Relaxed crystal structures

Sb4TeSe5 (Pmn21), relaxed in r2SCAN+rVV10:
{"group": "Pmn2_1", "cell": {"a": 4.039, "b": 12.173, "c": 11.697}, "sites": [["Sb", "2a", 0, 0.287, 0.163], ["Sb", "2a", 0, 0.6081, 0.9589], ["Sb", "2a", 0, 0.0994, 0.5477], ["Sb", "2a", 0, 0.7776, 0.3301], ["Te", "2a", 0, 0.8198, 0.8612], ["Se", "2a", 0, 0.614, 0.5517], ["Se", "2a", 0, 0.4595, 0.3079], ["Se", "2a", 0, 0.2985, 0.6278], ["Se", "2a", 0, 0.9597, 0.2036], ["Se", "2a", 0, 0.1297, 0.9494]]}

Sb4TeSe5 (P2/m), relaxed in r2SCAN+rVV10:
{"group": "P2/m", "cell": {"a": 7.05, "b": 4.079, "c": 10.057, "beta": 103.35}, "sites": [["Te", "1a", 0, 0, 0], ["Se", "1e", 0.5, 0.5, 0], ["Sb", "2m", 0.4068, 0, 0.1959], ["Sb", "2n", 0.8983, 0.5, 0.2081], ["Se", "2m", 0.7869, 0, 0.3649], ["Se", "2n", 0.2865, 0.5, 0.3506]]}

Sb2Se3 (R-3m), no spin, relaxed in r2SCAN+rVV10:
{"group": "R-3m", "cell": {"a": 4.032, "c": 29.027}, "sites": [["Se", "3a", 0, 0, 0], ["Sb", "6c", 0, 0, 0.3981], ["Se", "6c", 0, 0, 0.2153]]}

Sb4TeSe5 (P21/c), relaxed in r2SCAN+rVV10:
{"group": "P2_1/c", "cell": {"a": 8.083, "b": 11.804, "c": 12.36, "beta": 90.02}, "sites": [["Sb", "4e", 0.1156, 0.1756, 0.5326], ["Sb", "4e", 0.6335, 0.1759, 0.5285], ["Sb", "4e", 0.3772, 0.4634, 0.6384], ["Sb", "4e", 0.8741, 0.4623, 0.6406], ["Te", "4e", 0.3753, 0.0503, 0.6361], ["Se", "4e", 0.8745, 0.0584, 0.6262], ["Se", "4e", 0.1233, 0.3112, 0.7043], ["Se", "4e", 0.627, 0.3107, 0.7036], ["Se", "4e", 0.3765, 0.3732, 0.4469], ["Se", "4e", 0.8739, 0.3735, 0.448]]}

Sb2TeSe3 (P1), relaxed in r2SCAN+rVV10:
{"group": "P1", "cell": {"a": 10.11, "b": 11.808, "c": 11.474, "alpha": 89.88, "beta": 123.62, "gamma": 91.28}, "sites": [["Sb", "1a", 0.041, 0.0833, 0.688], ["Sb", "1a", 0.0635, 0.4168, 0.6857], ["Sb", "1a", 0.0564, 0.7425, 0.6891], ["Sb", "1a", 0.914, 0.2435, 0.2981], ["Sb", "1a", 0.9383, 0.5738, 0.2939], ["Sb", "1a", 0.9165, 0.9145, 0.2943], ["Sb", "1a", 0.1756, 0.2487, 0.044], ["Sb", "1a", 0.21, 0.5809, 0.0722], ["Sb", "1a", 0.1906, 0.9161, 0.0527], ["Sb", "1a", 0.7723, 0.0767, 0.9354], ["Sb", "1a", 0.7611, 0.4086, 0.9181], ["Sb", "1a", 0.7784, 0.7391, 0.9256], ["Se", "1a", 0.1915, 0.2481, 0.6342], ["Se", "1a", 0.209, 0.5851, 0.6399], ["Se", "1a", 0.1868, 0.9187, 0.645], ["Se", "1a", 0.7754, 0.0745, 0.3535], ["Se", "1a", 0.7919, 0.4148, 0.3541], ["Se", "1a", 0.8026, 0.7354, 0.3545], ["Se", "1a", 0.2963, 0.0866, 0.9555], ["Se", "1a", 0.3054, 0.4177, 0.9624], ["Se", "1a", 0.3023, 0.7474, 0.9618], ["Se", "1a", 0.6614, 0.2398, 0.0272], ["Se", "1a", 0.6752, 0.5747, 0.0332], ["Se", "1a", 0.6669, 0.9069, 0.0292], ["Se", "1a", 0.8972, 0.2491, 0.8082], ["Se", "1a", 0.9268, 0.5763, 0.8435], ["Se", "1a", 0.9144, 0.9101, 0.8203], ["Se", "1a", 0.0541, 0.08, 0.1596], ["Se", "1a", 0.0385, 0.4089, 0.1487], ["Se", "1a", 0.0546, 0.7496, 0.1588], ["Te", "1a", 0.3587, -0.0812, 0.4676], ["Te", "1a", 0.5736, 0.099, 0.582], ["Te", "1a", 0.5099, 0.2642, 0.3857], ["Te", "1a", 0.3926, 0.437, 0.4694], ["Te", "1a", 0.6138, 0.6127, 0.5507], ["Te", "1a", 0.5025, 0.7932, 0.3651]]}

Sb2TeSe2 (P21/c), relaxed in r2SCAN+rVV10:
{"group": "P2_1/n", "cell": {"a": 13.499, "b": 10.353, "c": 4.361, "beta": 90.52}, "sites": [["Sb", "4e", 0.2662, 0.1808, 0.9022], ["Sb", "4e", 0.4848, 0.3303, 0.3964], ["Se", "4e", 0.4007, 0.1114, 0.4974], ["Se", "4e", 0.3454, 0.408, 0.9979], ["Te", "4e", 0.1216, 0.3054, 0.5062]]}

Sb4TeSe5 (P21/c), relaxed in r2SCAN+rVV10:
{"group": "P2_1/c", "cell": {"a": 8.682, "b": 10.321, "c": 13.928, "beta": 107.56}, "sites": [["Sb", "4e", 0.6848, 0.1812, 0.2655], ["Sb", "4e", 0.1823, 0.1819, 0.2614], ["Sb", "4e", 0.0499, 0.3269, 0.4893], ["Sb", "4e", 0.5426, 0.3295, 0.4845], ["Te", "4e", 0.8082, 0.3101, 0.1206], ["Se", "4e", 0.2948, 0.2922, 0.1208], ["Se", "4e", 0.9541, 0.1091, 0.4], ["Se", "4e", 0.4505, 0.11, 0.3996], ["Se", "4e", 0.6709, 0.4089, 0.3445], ["Se", "4e", 0.1771, 0.4079, 0.3459]]}
